Relaxed structures from a DFT study of Ru on Ti's site in Ti (P63/mmc)

They can include metastable forms and reference structures, such as a clean host or a free molecule. Learned potentials proposed many of the starting structures, and made any amorphous part.

A periodic cell (RuTi95), relaxed in PBEsol:
96
Lattice="11.6032 0 0 -5.8016 10.0487 0 0 0 13.7671" pbc="T T T"
Ti 5.769 1.673 1.142
Ti 8.643 1.685 1.142
Ti 2.727 1.758 1.142
Ru -0.454 1.94 1.144
Ti -1.486 4.239 1.142
Ti 1.508 4.237 1.142
Ti 4.36 4.154 1.142
Ti 7.252 4.19 1.142
Ti -2.913 6.733 1.142
Ti -0.002 6.711 1.142
Ti 2.891 6.709 1.142
Ti 5.838 6.712 1.142
Ti 4.341 9.143 1.142
Ti 1.443 9.213 1.142
Ti -4.506 9.324 1.142
Ti -1.515 9.252 1.142
Ti 7.261 0.818 3.438
Ti 10.223 0.797 3.384
Ti 1.429 0.852 3.442
Ti 4.325 0.858 3.409
Ti 0.074 3.313 3.383
Ti 5.85 3.341 3.44
Ti 8.761 3.319 3.412
Ti 7.287 5.829 3.44
Ti -1.426 5.869 3.438
Ti 1.459 5.873 3.448
Ti 4.375 5.851 3.413
Ti -2.929 8.39 3.409
Ti -0.015 8.386 3.419
Ti 2.898 8.366 3.447
Ti 2.948 3.375 3.465
Ti 5.805 8.325 3.465
Ti 0.003 1.677 5.688
Ti 2.898 1.673 5.733
Ti 5.802 1.665 5.721
Ti 8.725 1.652 5.709
Ti -1.417 4.184 5.709
Ti 1.456 4.187 5.733
Ti 4.385 4.187 5.734
Ti 7.297 4.164 5.731
Ti -2.889 6.708 5.721
Ti 0.013 6.714 5.737
Ti 2.935 6.683 5.724
Ti 5.822 6.675 5.734
Ti -4.349 9.219 5.734
Ti -1.455 9.217 5.713
Ti 1.447 9.197 5.737
Ti 4.357 9.211 5.733
Ti 1.45 0.841 8.026
Ti 4.36 0.835 8.026
Ti 7.271 0.844 8.026
Ti 10.161 0.829 8.026
Ti 5.824 3.34 8.026
Ti 8.744 3.329 8.026
Ti 0.014 3.351 8.026
Ti 2.918 3.354 8.026
Ti -1.444 5.847 8.026
Ti 1.463 5.87 8.026
Ti 4.367 5.856 8.026
Ti 7.274 5.852 8.026
Ti -2.891 8.372 8.026
Ti -0.012 8.384 8.026
Ti 2.903 8.364 8.026
Ti 5.809 8.361 8.026
Ti 2.898 1.673 10.319
Ti 5.802 1.665 10.33
Ti 8.725 1.652 10.343
Ti -1.417 4.184 10.343
Ti 1.456 4.187 10.319
Ti 4.385 4.187 10.317
Ti 7.297 4.164 10.32
Ti -2.889 6.708 10.33
Ti 0.013 6.714 10.315
Ti 2.935 6.683 10.327
Ti 5.822 6.675 10.317
Ti -4.349 9.219 10.318
Ti -1.455 9.217 10.338
Ti 1.447 9.197 10.315
Ti 4.357 9.211 10.319
Ti 0.003 1.676 10.364
Ti 7.261 0.818 12.613
Ti 1.429 0.852 12.61
Ti 4.325 0.858 12.642
Ti 5.85 3.341 12.612
Ti 8.76 3.32 12.64
Ti 2.948 3.376 12.587
Ti 7.287 5.829 12.612
Ti -1.425 5.869 12.614
Ti 1.459 5.873 12.604
Ti 4.375 5.851 12.638
Ti 5.805 8.325 12.587
Ti -2.929 8.39 12.642
Ti -0.015 8.386 12.632
Ti 2.899 8.366 12.604
Ti 10.223 0.797 12.668
Ti 0.073 3.313 12.669
